Relaxed structures: CH on BiOBr

In the stack, the two sheets are strained by up to about 3% to share a cell.

The stack (Bi12Br12C34H34O12), relaxed in r2SCAN+rVV10:
104
Lattice="8.9136 0 0 3.6728 10.3872 0 0 0 25.1282" pbc="T T F"
Br 4.457 0 7.015
Br 8.04 1.731 7.015
Br 2.71 3.462 7.015
Br 6.293 5.194 7.015
Br 9.877 6.925 7.015
Br 4.546 8.656 7.015
Bi 1.792 0.866 8.603
Bi 5.375 2.597 8.603
Bi 8.958 4.328 8.603
Bi 3.628 6.059 8.603
Bi 7.212 7.79 8.603
Bi 10.795 9.522 8.603
O 0 0 9.836
O 3.583 1.731 9.836
O 7.167 3.462 9.836
O 1.837 5.194 9.836
O 5.42 6.925 9.836
O 9.003 8.656 9.836
O 6.249 0.865 9.865
O 0.918 2.597 9.865
O 4.501 4.328 9.865
O 8.085 6.059 9.865
O 2.755 7.791 9.865
O 6.338 9.522 9.865
Bi 4.457 0 11.092
Bi 8.04 1.731 11.092
Bi 2.71 3.462 11.091
Bi 6.294 5.194 11.092
Bi 9.877 6.925 11.092
Bi 4.546 8.656 11.092
Br 1.791 0.865 12.683
Br 5.377 2.596 12.68
Br 8.959 4.33 12.677
Br 3.627 6.062 12.682
Br 7.211 7.789 12.683
Br 10.793 9.52 12.682
H 5.447 0.372 15.452
H 3.043 0.983 15.455
H 0.634 1.594 15.455
H 7.144 2.205 15.453
H 4.735 2.816 15.459
H 2.332 3.427 15.451
H 8.84 4.036 15.461
H 6.435 4.648 15.451
H 4.03 5.257 15.458
H 10.537 5.87 15.452
H 8.132 6.48 15.453
H 5.725 7.092 15.453
H 3.32 7.705 15.452
H 9.828 8.315 15.453
H 7.423 8.928 15.455
H 5.017 9.537 15.452
H 11.527 10.149 15.457
C 5.447 0.372 16.559
C 3.042 0.983 16.561
C 0.636 1.594 16.561
C 7.144 2.205 16.56
C 4.738 2.816 16.563
C 2.333 3.427 16.559
C 8.841 4.037 16.564
C 6.435 4.649 16.559
C 4.03 5.259 16.562
C 10.538 5.871 16.559
C 8.132 6.482 16.56
C 5.726 7.093 16.559
C 3.321 7.704 16.559
C 9.829 8.315 16.559
C 7.423 8.927 16.56
C 5.018 9.537 16.559
C 11.526 10.149 16.562
C 0.314 0.172 17.025
C 6.821 0.783 17.024
C 4.415 1.394 17.026
C 2.01 2.005 17.023
C 8.518 2.615 17.027
C 6.113 3.227 17.024
C 3.706 3.838 17.027
C 10.215 4.449 17.024
C 7.809 5.06 17.025
C 5.404 5.671 17.024
C 2.998 6.282 17.023
C 9.506 6.893 17.023
C 7.1 7.504 17.023
C 4.695 8.115 17.023
C 11.203 8.726 17.024
C 8.797 9.337 17.024
C 6.391 9.948 17.024
H 0.315 0.172 18.131
H 6.821 0.784 18.13
H 4.417 1.392 18.132
H 2.011 2.006 18.13
H 8.518 2.614 18.133
H 6.115 3.228 18.13
H 3.705 3.838 18.133
H 10.218 4.45 18.131
H 7.808 5.061 18.131
H 5.406 5.671 18.131
H 2.998 6.283 18.13
H 9.507 6.893 18.13
H 7.101 7.504 18.13
H 4.696 8.115 18.13
H 11.203 8.725 18.13
H 8.799 9.338 18.13
H 6.391 9.948 18.131
